Relaxed structures from a DFT study of the gas-phase abstraction Ir(EtCp)(chd) + CH3 → Ir(cyclo[C(CHCH3)CHCHCHCH])(chd) + CH4; chd: 1,3-cyclohexadiene

They can include metastable forms and fragments. Learned potentials proposed many of the starting structures.

A free molecule (13 C, 16 H and 1 Ir atoms, doublet), relaxed in ωB97X-D3(BJ):
30
pbc="F F F"
Ir -0.382 0.233 0.2
C 2.208 -2.968 0.772
H 2.32 -4.057 0.673
H 3.079 -2.59 1.338
H 2.281 -2.529 -0.242
C 0.918 -2.603 1.43
H 0.172 -3.375 1.638
C 0.566 -1.248 1.708
C -0.696 -0.767 2.212
H -1.548 -1.394 2.473
C -0.631 0.654 2.338
H -1.422 1.295 2.724
C 0.67 1.093 1.91
H 1.055 2.11 1.946
C 1.381 -0.075 1.47
H 2.4 -0.085 1.088
C -1.913 -0.015 -1.224
H -2.749 -0.7 -1.068
C -0.662 -0.45 -1.776
H -0.484 -1.492 -2.057
C 0.353 0.58 -1.756
H 1.371 0.237 -1.978
C 0.027 1.977 -2.27
H 0.003 1.975 -3.374
H 0.841 2.659 -1.975
C -1.313 2.445 -1.682
H -2.039 2.689 -2.478
H -1.179 3.363 -1.089
C -1.884 1.361 -0.777
H -2.744 1.675 -0.174

The reactants' complex (14 C, 20 H and 1 Ir atoms, doublet), relaxed in ωB97X-D3(BJ):
35
pbc="F F F"
Ir -0.747 0.011 0.168
C 2.756 -1.147 0.891
H 3.856 -1.164 0.936
H 2.4 -2.176 1.058
H 2.452 -0.851 -0.124
C 2.182 -0.179 1.924
H 2.571 0.835 1.742
H 2.528 -0.466 2.933
C 0.677 -0.118 1.94
C -0.123 1.059 2.078
H 0.259 2.078 2.138
C -1.501 0.674 2.119
H -2.349 1.348 2.229
C -1.571 -0.761 2.038
H -2.469 -1.372 2.102
C -0.223 -1.235 1.898
H 0.069 -2.28 1.805
C 0.11 0.049 -1.759
H 1.178 0.207 -1.925
C -0.803 1.145 -1.609
H -0.473 2.185 -1.653
C -2.141 0.717 -1.263
H -2.819 1.518 -0.944
C -2.809 -0.403 -2.049
H -3.146 -0.024 -3.031
H -3.715 -0.721 -1.51
C -1.831 -1.577 -2.208
H -2.24 -2.491 -1.747
H -1.655 -1.815 -3.272
C -0.512 -1.237 -1.526
H 0.183 -2.08 -1.428
C 2.476 2.569 -0.485
H 3.365 1.973 -0.704
H 1.547 2.073 -0.193
H 2.521 3.657 -0.571
